Relaxed crystal structures

KCuCdTe2 (Pnma), relaxed in r2SCAN:
{"group": "Pnma", "cell": {"a": 10.763, "b": 4.509, "c": 11.883}, "sites": [["K", "4c", 0.2642, 0.25, 0.3151], ["Cd", "4c", 0.0481, 0.25, 0.6174], ["Cu", "4c", 0.0655, 0.25, 0.0417], ["Te", "4c", 0.4608, 0.25, 0.6586], ["Te", "4c", 0.3237, 0.25, 0.0268]]}

TlCuCdSiS4 (P31), relaxed in r2SCAN:
{"group": "P3_1", "cell": {"a": 6.271, "c": 15.703}, "sites": [["Tl", "3a", 0.5487, 0.5392, 0.1667], ["Si", "3a", 0.2746, -0.0008, 0.0007], ["Cu", "3a", 0.9122, 0.3299, 0.0786], ["Cd", "3a", 0.5849, 0.6711, 0.9243], ["S", "3a", 0.5124, 0.0189, 0.1015], ["S", "3a", 0.4626, 0.9912, 0.8882], ["S", "3a", 0.205, 0.2986, -0.0029], ["S", "3a", 0.9237, 0.6729, 0.0141]]}

Cs2CuCdGaS4 (Ima2), relaxed in r2SCAN:
{"group": "Ima2", "cell": {"a": 14.193, "b": 5.851, "c": 11.409}, "sites": [["Cs", "4b", 0.25, 0.2266, 0.12], ["Cs", "4b", 0.25, 0.7786, 0.8688], ["Cu", "4a", 0, 0, 0.2098], ["Cd", "4a", 0, 0, 0.7809], ["Ga", "4a", 0, 0, 0.4953], ["S", "8c", 0.0993, 0.193, 0.3703], ["S", "8c", 0.0908, 0.7737, 0.6164]]}

Cs2CuCdInS4 (Cc), relaxed in r2SCAN:
{"group": "Ia", "cell": {"a": 14.505, "b": 5.861, "c": 11.898, "beta": 91.81}, "sites": [["Cs", "4a", 0.25, 0.2297, 0.12], ["Cs", "4a", 0.2442, 0.7684, 0.871], ["Cu", "4a", 0.0186, 0.0309, 0.1898], ["Cd", "4a", 0.9911, 0.9772, 0.7731], ["In", "4a", 0.9933, 0.999, 0.4883], ["S", "4a", 0.0925, 0.2043, 0.3553], ["S", "4a", 0.8825, 0.7671, 0.3769], ["S", "4a", 0.0933, 0.7718, 0.6244], ["S", "4a", 0.904, 0.2356, 0.6219]]}

Cs4Cu2Cd5S8 (C2), relaxed in r2SCAN:
{"group": "C2", "cell": {"a": 11.678, "b": 12.812, "c": 7.803, "beta": 112.04}, "sites": [["Cs", "4c", 0.2574, 0.875, 0.5147], ["Cs", "2b", 0, 0.127, 0.5], ["Cs", "2b", 0, 0.622, 0.5], ["Cu", "2a", 0, 0.1378, 0], ["Cu", "2a", 0, 0.8617, 0], ["Cd", "2a", 0, 0.4976, 0], ["Cd", "4c", 0.2135, -0.0015, -0.001], ["Cd", "4c", 0.2536, 0.2485, -0.0003], ["S", "4c", 0.1788, 0.135, 0.2148], ["S", "4c", 0.0672, 0.8637, 0.7814], ["S", "4c", 0.0943, 0.386, 0.8066], ["S", "4c", 0.1892, 0.6095, 0.1948]]}

Cs4Cu2Cd5S8 (C2), relaxed in r2SCAN:
{"group": "C2", "cell": {"a": 12.832, "b": 11.666, "c": 7.928, "beta": 114.33}, "sites": [["Cs", "4c", 0.2525, 0.875, 0.5148], ["Cs", "2b", 0, 0.1214, 0.5], ["Cs", "2b", 0, 0.6118, 0.5], ["Cu", "4c", 0.1376, -0.006, -0.0012], ["Cd", "2a", 0, 0.4982, 0], ["Cd", "2a", 0, 0.2111, 0], ["Cd", "2a", 0, 0.7829, 0], ["Cd", "4c", 0.2499, 0.245, -0.0019], ["S", "4c", 0.1897, 0.1186, 0.2143], ["S", "4c", 0.0806, 0.8702, 0.7819], ["S", "4c", 0.3386, 0.139, 0.8025], ["S", "4c", 0.4372, 0.8558, 0.1928]]}

Cs4Cu2Cd5S8 (Pban), relaxed in r2SCAN:
{"group": "Pban", "origin": 1, "cell": {"a": 6.416, "b": 11.742, "c": 14.371}, "sites": [["Cs", "8m", 0.2456, 0.1242, 0.2508], ["Cu", "4f", 0.25, 0.25, 0.5], ["Cd", "2b", 0.5, 0, 0], ["Cd", "4i", 0, 0.2145, 0], ["Cd", "2c", 0.5, 0, 0.5], ["Cd", "2d", 0, 0, 0.5], ["S", "8m", 0.2164, 0.3649, 0.1019], ["S", "8m", 0.2499, 0.3818, 0.3967]]}

Cs4Cu2Cd5S8 (C2), relaxed in r2SCAN:
{"group": "C2", "cell": {"a": 12.001, "b": 11.887, "c": 7.902, "beta": 112.69}, "sites": [["Cs", "4c", 0.2476, 0.875, 0.4842], ["Cs", "2b", 0, 0.1223, 0.5], ["Cs", "2b", 0, 0.6243, 0.5], ["Cu", "4c", 0.246, 0.276, 0.0704], ["Cd", "2a", 0, 0.4897, 0], ["Cd", "2a", 0, 0.2186, 0], ["Cd", "2a", 0, 0.7651, 0], ["Cd", "4c", 0.2273, 0.0104, -0.0111], ["S", "4c", 0.1896, 0.1316, 0.2205], ["S", "4c", 0.0754, 0.87, 0.7864], ["S", "4c", 0.0889, 0.3621, 0.8188], ["S", "4c", 0.17, 0.6202, 0.1973]]}

Cs4Cu2Cd5S8 (Pnc2), relaxed in r2SCAN:
{"group": "Pnc2", "cell": {"a": 14.378, "b": 6.415, "c": 11.744}, "sites": [["Cs", "4c", 0.2508, 0.2466, 0.1242], ["Cs", "4c", 0.2508, 0.755, 0.8757], ["Cu", "4c", 0.5, 0.2245, 0.2501], ["Cd", "2a", 0, 0, 0.4999], ["Cd", "2a", 0, 0, 0.2144], ["Cd", "2a", 0, 0, 0.7854], ["Cd", "2b", 0.5, 0, 0.9928], ["Cd", "2b", 0.5, 0, 0.5073], ["S", "4c", 0.1018, 0.2163, 0.3648], ["S", "4c", 0.1018, 0.7836, 0.6349], ["S", "4c", 0.3968, 0.2424, 0.3819], ["S", "4c", 0.3968, 0.7427, 0.6182]]}
